Relaxed crystal structures

BaYNiO4 (Pnma), relaxed in r2SCAN+U:
{"group": "Pnma", "cell": {"a": 12.935, "b": 5.658, "c": 10.127}, "sites": [["Ba", "4c", 0.2071, 0.25, 0.681], ["Ba", "4c", 0.4195, 0.25, 0.4024], ["Y", "4c", 0.4147, 0.25, 0.011], ["Y", "4c", 0.1431, 0.25, 0.3083], ["Ni", "4c", 0.4649, 0.25, 0.7175], ["Ni", "4c", 0.191, 0.25, 0.0273], ["O", "4c", 0.5898, 0.25, 0.6092], ["O", "4c", 0.2882, 0.25, 0.1722], ["O", "8d", 0.0058, 0.5062, 0.3579], ["O", "8d", 0.2235, 0.5166, 0.4399], ["O", "8d", 0.1154, 0.0117, 0.1277]]}

BaYNiO4 (P4/nmm), relaxed in r2SCAN+U:
{"group": "P4/nmm", "origin": 2, "cell": {"a": 3.862, "c": 12.784}, "sites": [["Ba", "2c", 0.25, 0.25, 0.3846], ["Y", "2c", 0.25, 0.25, 0.0912], ["Ni", "2c", 0.25, 0.25, 0.7516], ["O", "2c", 0.25, 0.25, 0.5986], ["O", "4f", 0.75, 0.25, 0.2216], ["O", "2a", 0.75, 0.25, 0]]}

BaYNiO4 (Cmcm), relaxed in r2SCAN+U:
{"group": "Cmcm", "cell": {"a": 3.818, "b": 16.739, "c": 5.752}, "sites": [["Ba", "4c", 0, 0.4226, 0.25], ["Y", "4c", 0, 0.7217, 0.25], ["Ni", "4c", 0, 0.0842, 0.25], ["O", "4a", 0, 0, 0], ["O", "4c", 0, 0.5873, 0.25], ["O", "8f", 0, 0.1822, 0.0206]]}

BaYNiO4 (Pnma), relaxed in r2SCAN+U:
{"group": "Pnma", "cell": {"a": 6.617, "b": 5.604, "c": 9.867}, "sites": [["Ba", "4c", 0.8468, 0.75, 0.4228], ["Y", "4c", 0.4961, 0.75, 0.7029], ["Ni", "4c", 0.6727, 0.25, 0.5774], ["O", "4c", 0.8315, 0.25, 0.408], ["O", "8d", 0.7837, 0.0129, 0.6844], ["O", "4a", 0.5, 0, 0.5]]}

BaYNiO4 (P21/m), relaxed in r2SCAN+U:
{"group": "P2_1/m", "cell": {"a": 16.216, "b": 5.689, "c": 10.111, "beta": 97.36}, "sites": [["Ba", "2e", 0.1619, 0.25, 0.7127], ["Ba", "2e", 0.2404, 0.75, 0.2375], ["Ba", "2e", 0.3452, 0.25, 0.4699], ["Ba", "2e", 0.0631, 0.75, 0.9169], ["Ba", "2e", 0.4532, 0.75, 0.6928], ["Y", "2e", 0.3363, 0.25, 0.091], ["Y", "2e", 0.0678, 0.75, 0.525], ["Y", "2e", 0.1165, 0.25, 0.3324], ["Y", "2e", 0.2833, 0.75, 0.8717], ["Y", "2e", 0.5337, 0.25, 0.9052], ["Ni", "2e", 0.3595, 0.25, 0.7994], ["Ni", "2e", 0.03, 0.75, 0.2233], ["Ni", "2e", 0.1544, 0.25, 0.0591], ["Ni", "2e", 0.2466, 0.75, 0.5803], ["Ni", "2e", 0.5559, 0.25, 0.6246], ["O", "2e", 0.071, 0.25, 0.9067], ["O", "2e", 0.3364, 0.75, 0.4662], ["O", "2e", 0.2315, 0.25, 0.2207], ["O", "2e", 0.1668, 0.75, 0.7097], ["O", "2e", 0.4542, 0.25, 0.7067], ["O", "4f", 0.0055, 0.5064, 0.3591], ["O", "4f", 0.4049, 0.4899, 0.9411], ["O", "4f", 0.1802, 0.5191, 0.4767], ["O", "4f", 0.224, 0.4811, 0.9864], ["O", "4f", 0.0935, 0.0124, 0.1472], ["O", "4f", 0.3029, 0.9888, 0.697], ["O", "4f", 0.6009, 0.0153, 0.7717], ["O", "2d", 0.5, 0, 0.5]]}

BaYNiO4 (P21/m), relaxed in r2SCAN+U:
{"group": "P2_1/m", "cell": {"a": 8.734, "b": 5.714, "c": 8.273, "beta": 108.96}, "sites": [["Ba", "2e", 0.1625, 0.75, 0.9883], ["Ba", "2e", 0.3594, 0.75, 0.5415], ["Y", "2e", 0.915, 0.75, 0.5735], ["Y", "2e", 0.3948, 0.25, 0.8919], ["Ni", "2e", 0.021, 0.25, 0.7423], ["Ni", "2e", 0.2847, 0.25, 0.202], ["O", "2e", 0.1648, 0.25, 0.9692], ["O", "2e", 0.3544, 0.25, 0.4485], ["O", "4f", 0.1428, 0.0166, 0.6687], ["O", "4f", 0.4357, 0.0178, 0.1389], ["O", "4f", 0.1256, -0.0163, 0.2481]]}

BaYNiO4 (P21/c), relaxed in r2SCAN+U:
{"group": "P2_1/c", "cell": {"a": 3.617, "b": 9.228, "c": 12.444, "beta": 92.14}, "sites": [["Ba", "4e", 0.1794, 0.2382, 0.1603], ["Y", "4e", 0.2652, 0.5984, 0.097], ["Ni", "4e", 0.3456, 0.0619, 0.9063], ["O", "4e", 0.2412, 0.2465, 0.3694], ["O", "4e", 0.2487, 0.5582, 0.9224], ["O", "4e", 0.2697, 0.5207, 0.2756], ["O", "4e", 0.3769, 0.6183, 0.4752]]}

BaYNiO4 (Pmmm), relaxed in r2SCAN+U:
{"group": "Pmmm", "cell": {"a": 3.8, "b": 5.749, "c": 16.883}, "sites": [["Ni", "1a", 0, 0, 0], ["O", "1b", 0.5, 0, 0], ["Ba", "1f", 0.5, 0.5, 0], ["O", "4u", 0, 0.2359, 0.0957], ["Y", "2s", 0.5, 0, 0.1375], ["Y", "2r", 0, 0.5, 0.1963], ["O", "4v", 0.5, 0.2684, 0.2309], ["Ni", "2t", 0.5, 0.5, 0.335], ["O", "2r", 0, 0.5, 0.3279], ["Ba", "2q", 0, 0, 0.3391], ["O", "4v", 0.5, 0.2467, 0.4142], ["Ni", "1d", 0.5, 0, 0.5], ["O", "1c", 0, 0, 0.5], ["Ba", "1g", 0, 0.5, 0.5]]}

BaYNiO4 (P-1), relaxed in r2SCAN+U:
{"group": "P-1", "cell": {"a": 12.351, "b": 5.529, "c": 5.447, "alpha": 90.04, "beta": 90.04, "gamma": 89.83}, "sites": [["Ba", "2i", 0.3865, 0.5022, 0.25], ["Ba", "2i", 0.3864, 0.9953, 0.7499], ["Y", "2i", 0.1065, 0.5198, 0.2408], ["Y", "2i", 0.106, 0.9711, 0.7535], ["Ni", "2i", 0.2259, -0.0012, 0.2499], ["Ni", "2i", 0.2334, 0.4926, 0.7481], ["O", "2i", 0.0675, 0.9388, 0.2424], ["O", "2i", 0.0646, 0.5627, 0.7614], ["O", "2i", 0.3831, 0.0187, 0.2526], ["O", "2i", 0.3976, 0.4783, 0.7478], ["O", "2i", 0.2041, 0.2398, 0.0028], ["O", "2i", 0.1999, 0.2414, 0.4943], ["O", "2i", 0.2305, 0.7555, 1.0033], ["O", "2i", 0.2265, 0.7549, 0.4952]]}

BaYGaO4 (Pnma), no spin, relaxed in r2SCAN+U:
{"group": "Pnma", "cell": {"a": 13.102, "b": 5.678, "c": 10.19}, "sites": [["Ba", "4c", 0.2127, 0.25, 0.675], ["Ba", "4c", 0.4153, 0.25, 0.397], ["Y", "4c", 0.4139, 0.25, 0.0148], ["Y", "4c", 0.1439, 0.25, 0.3092], ["Ga", "4c", 0.4704, 0.25, 0.7152], ["Ga", "4c", 0.1905, 0.25, 0.0222], ["O", "4c", 0.5889, 0.25, 0.6155], ["O", "4c", 0.2882, 0.25, 0.179], ["O", "8d", 0.0052, 0.5134, 0.3575], ["O", "8d", 0.2194, 0.5111, 0.4412], ["O", "8d", 0.1101, -0.0023, 0.1316]]}

BaYGaO4 (Cmcm), no spin, relaxed in r2SCAN+U:
{"group": "Cmcm", "cell": {"a": 3.804, "b": 16.933, "c": 5.798}, "sites": [["Ba", "4c", 0, 0.4196, 0.25], ["Y", "4c", 0, 0.7226, 0.25], ["Ga", "4c", 0, 0.079, 0.25], ["O", "4a", 0, 0, 0], ["O", "4c", 0, 0.5886, 0.25], ["O", "8f", 0, 0.1823, 0.0192]]}

BaYNiO4 (P212121), relaxed in r2SCAN+U:
{"group": "P2_12_12_1", "cell": {"a": 6.693, "b": 5.687, "c": 9.85}, "sites": [["Ba", "4a", 0.8367, 0.7505, 0.6678], ["Y", "4a", 0.5036, 0.7544, 0.9515], ["Ni", "4a", 0.6917, 0.2478, 0.8229], ["O", "4a", 0.8385, 0.2475, 0.6656], ["O", "4a", 0.7992, 0.0011, 0.9416], ["O", "4a", 0.7783, 0.4901, 0.9377], ["O", "4a", 0.4959, 0.0223, 0.7639]]}

BaYNiO4 (Pnma), relaxed in HSE06:
{"group": "Pnma", "cell": {"a": 12.91, "b": 5.639, "c": 10.1}, "sites": [["Ba", "4c", 0.2076, 0.25, 0.6809], ["Ba", "4c", 0.4198, 0.25, 0.4034], ["Y", "4c", 0.4155, 0.25, 0.011], ["Y", "4c", 0.1433, 0.25, 0.3079], ["Ni", "4c", 0.4662, 0.25, 0.717], ["Ni", "4c", 0.1917, 0.25, 0.0275], ["O", "4c", 0.592, 0.25, 0.6086], ["O", "4c", 0.2879, 0.25, 0.1705], ["O", "8d", 0.0071, 0.5048, 0.3584], ["O", "8d", 0.2243, 0.5188, 0.4411], ["O", "8d", 0.1173, 0.0153, 0.126]]}

BaYNiO4 (Pnma), relaxed in HSE06:
{"group": "Pnma", "cell": {"a": 6.598, "b": 5.566, "c": 9.84}, "sites": [["Ba", "4c", 0.8471, 0.75, 0.4236], ["Y", "4c", 0.4941, 0.75, 0.7032], ["Ni", "4c", 0.671, 0.25, 0.578], ["O", "4c", 0.8318, 0.25, 0.4083], ["O", "8d", 0.7817, 0.0152, 0.6834], ["O", "4a", 0.5, 0, 0.5]]}

BaYNiO4 (C2/m), relaxed in r2SCAN+U:
{"group": "C2/m", "cell": {"a": 12.145, "b": 5.767, "c": 10.71, "beta": 93.21}, "sites": [["Ba", "4i", 0.3537, 0, 0.4834], ["Ba", "4i", 0.4439, 0, 0.8321], ["Y", "4i", 0.1323, 0, 0.7606], ["Y", "4i", 0.2396, 0, 0.0949], ["Ni", "2a", 0, 0, 0], ["Ni", "2c", 0, 0, 0.5], ["Ni", "4i", 0.1229, 0, 0.322], ["O", "4i", 0.0579, 0, 0.1648], ["O", "4i", 0.1513, 0, 0.498], ["O", "8j", 0.0015, 0.221, 0.6306], ["O", "8j", 0.1284, 0.2359, 0.95], ["O", "8j", 0.2355, 0.24, 0.2666]]}

BaYNiO4 (C2/m), relaxed in HSE06:
{"group": "C2/m", "cell": {"a": 12.09, "b": 5.751, "c": 10.718, "beta": 93.09}, "sites": [["Ba", "4i", 0.3538, 0, 0.4832], ["Ba", "4i", 0.444, 0, 0.8326], ["Y", "4i", 0.1331, 0, 0.7626], ["Y", "4i", 0.2387, 0, 0.0948], ["Ni", "2a", 0, 0, 0], ["Ni", "2c", 0, 0, 0.5], ["Ni", "4i", 0.1215, 0, 0.3212], ["O", "4i", 0.0583, 0, 0.1667], ["O", "4i", 0.1508, 0, 0.4935], ["O", "8j", 0.0022, 0.2187, 0.63], ["O", "8j", 0.1295, 0.2362, 0.949], ["O", "8j", 0.2343, 0.2396, 0.267]]}
